Relaxed structures: P63/mmc Ho(0001) on I4/mmm Li2CN2(101)

6 cells of Ho(0001) on 4 of Li2CN2(101), with [11-20] along [010]; the film is strained by +1.2% and +1.1% in the plane and −0.9% along its normal. The learned potential PET-MAD placed the film on the substrate, for up to three pairs of terminations. DFT then relaxed up to 6 Å on each side of the interface, with the rest of the substrate held and the rest of the film rigid, and the same atoms of each slab alone.

The interface (C24Ho30Li48N48), relaxed in r2SCAN+rVV10:
150
Lattice="3.6352 0 0 0 18.9072 0 0 0 46.08" pbc="T T F"
Li 1.818 4.276 7.048
Li 0 9.003 7.048
Li 1.818 13.73 7.048
Li 0 18.457 7.048
N 0.003 3.525 7.34
N 1.82 8.252 7.34
N 0.003 12.978 7.34
N 1.82 17.705 7.34
C 0.001 2.38 7.766
C 1.819 7.107 7.766
C 0.001 11.834 7.766
C 1.819 16.561 7.766
N 0 1.228 8.201
N 1.818 5.955 8.201
N 0 10.682 8.201
N 1.818 15.409 8.201
Li 1.819 0.399 8.602
Li 0.001 5.126 8.602
Li 1.819 9.853 8.602
Li 0.001 14.58 8.602
Li 3.632 1.141 10.262
Li 1.815 5.868 10.262
Li 3.632 10.595 10.262
Li 1.815 15.321 10.262
N 1.816 0.27 10.654
N 3.634 4.996 10.654
N 1.816 9.723 10.654
N 3.634 14.45 10.654
C 3.634 3.862 11.115
C 1.817 8.589 11.115
C 3.634 13.316 11.115
C 1.817 18.043 11.115
N 0 2.727 11.575
N 1.818 7.453 11.575
N 0 12.18 11.575
N 1.818 16.907 11.575
Li 1.818 1.848 11.941
Li 0 6.575 11.941
Li 1.818 11.302 11.941
Li 0 16.029 11.941
Li 0 2.547 13.619
Li 1.818 7.274 13.619
Li 0 12.001 13.619
Li 1.818 16.727 13.619
N 1.818 1.669 13.985
N 0 6.396 13.985
N 1.818 11.123 13.985
N 0 15.849 13.985
C 1.818 0.533 14.458
C 0 5.26 14.458
C 1.818 9.987 14.458
C 0 14.714 14.458
N 0 4.124 14.931
N 1.818 8.851 14.931
N 0 13.578 14.931
N 1.818 18.305 14.931
Li 1.818 3.246 15.297
Li 0 7.973 15.297
Li 1.818 12.7 15.297
Li 0 17.427 15.297
Li 0 3.945 16.975
Li 1.818 8.672 16.975
Li 0 13.399 16.975
Li 1.818 18.125 16.975
N 1.818 3.067 17.34
N 0 7.794 17.34
N 1.818 12.52 17.34
N 0 17.247 17.34
C 1.818 1.931 17.814
C 0 6.658 17.814
C 1.818 11.385 17.814
C 0 16.111 17.814
N 1.818 0.795 18.287
N 0 5.522 18.287
N 1.818 10.249 18.287
N 0 14.976 18.287
Li 1.818 4.644 18.652
Li 0 9.371 18.652
Li 1.818 14.098 18.652
Li 0 18.824 18.652
Li 1.818 0.616 20.33
Li 0 5.343 20.33
Li 1.818 10.07 20.33
Li 0 14.796 20.33
N 1.821 4.493 20.705
N 0.008 9.161 20.68
N 1.815 13.947 20.705
N 3.627 18.614 20.68
C 1.797 3.349 21.148
C 1.839 12.802 21.148
C 0.009 8.051 21.208
C 3.626 17.505 21.207
N 1.773 2.204 21.59
N 1.863 11.658 21.591
N 0.01 6.939 21.733
N 3.626 16.392 21.732
Li 3.594 1.319 21.915
Li 0.042 10.773 21.915
Li 1.829 6.043 22.077
Li 1.807 15.497 22.077
Li 1.732 1.935 23.609
Li 1.905 11.389 23.609
Li 0.018 6.762 23.811
Li 3.618 16.216 23.811
N 3.553 1.042 23.883
N 0.084 10.496 23.883
N 1.837 5.828 24.148
N 1.799 15.281 24.147
C 3.565 0.008 24.541
C 0.071 9.461 24.542
C 1.763 4.693 24.603
C 1.873 14.147 24.602
N 1.691 3.534 25.036
N 1.946 12.988 25.036
Li 3.511 2.61 25.175
N 0.058 8.414 25.2
Li 0.126 12.065 25.175
N 3.579 17.867 25.199
Li 1.848 7.369 25.63
Li 1.789 16.822 25.629
Ho 3.505 0.011 27.482
Ho 1.613 3.237 27.515
Ho 0.132 9.466 27.482
Ho 2.026 12.692 27.515
Ho 3.438 6.135 28.358
Ho 0.203 15.589 28.359
Ho 2.067 8.223 30.325
Ho 1.571 17.677 30.327
Ho 3.121 1.838 30.36
Ho 0.52 11.291 30.36
Ho 1.28 4.786 30.729
Ho 2.363 14.24 30.729
Ho 0.912 2.905 33.311
Ho 2.73 6.056 33.311
Ho 0.912 9.208 33.311
Ho 2.73 12.359 33.311
Ho 0.912 15.51 33.311
Ho 2.73 18.661 33.311
Ho 2.727 1.85 36.161
Ho 0.909 5.002 36.161
Ho 2.727 8.153 36.161
Ho 0.909 11.304 36.161
Ho 2.727 14.455 36.161
Ho 0.909 17.606 36.161
Ho 0.91 2.891 38.893
Ho 2.728 6.043 38.893
Ho 0.91 9.194 38.893
Ho 2.728 12.345 38.893
Ho 0.91 15.496 38.893
Ho 2.728 18.647 38.893

The strained slab of P63/mmc Ho(0001) alone (Ho30), relaxed in r2SCAN+rVV10:
30
Lattice="3.6352 0 0 0 18.9072 0 0 0 25.6" pbc="T T F"
Ho 0.91 2.99 7.364
Ho 2.727 6.143 7.361
Ho 0.91 9.293 7.363
Ho 2.727 12.445 7.36
Ho 0.909 15.595 7.364
Ho 2.727 18.748 7.361
Ho 2.727 1.93 10.047
Ho 0.91 5.082 10.046
Ho 2.727 8.232 10.047
Ho 0.909 11.384 10.046
Ho 2.727 14.535 10.047
Ho 0.91 17.686 10.046
Ho 0.912 2.976 12.808
Ho 2.73 6.127 12.808
Ho 0.912 9.278 12.808
Ho 2.73 12.429 12.808
Ho 0.912 15.581 12.808
Ho 2.73 18.732 12.808
Ho 2.727 1.921 15.658
Ho 0.91 5.072 15.658
Ho 2.727 8.223 15.658
Ho 0.91 11.375 15.658
Ho 2.727 14.526 15.658
Ho 0.91 17.677 15.658
Ho 0.91 2.962 18.39
Ho 2.728 6.113 18.39
Ho 0.91 9.264 18.39
Ho 2.728 12.416 18.39
Ho 0.91 15.567 18.39
Ho 2.728 18.718 18.39
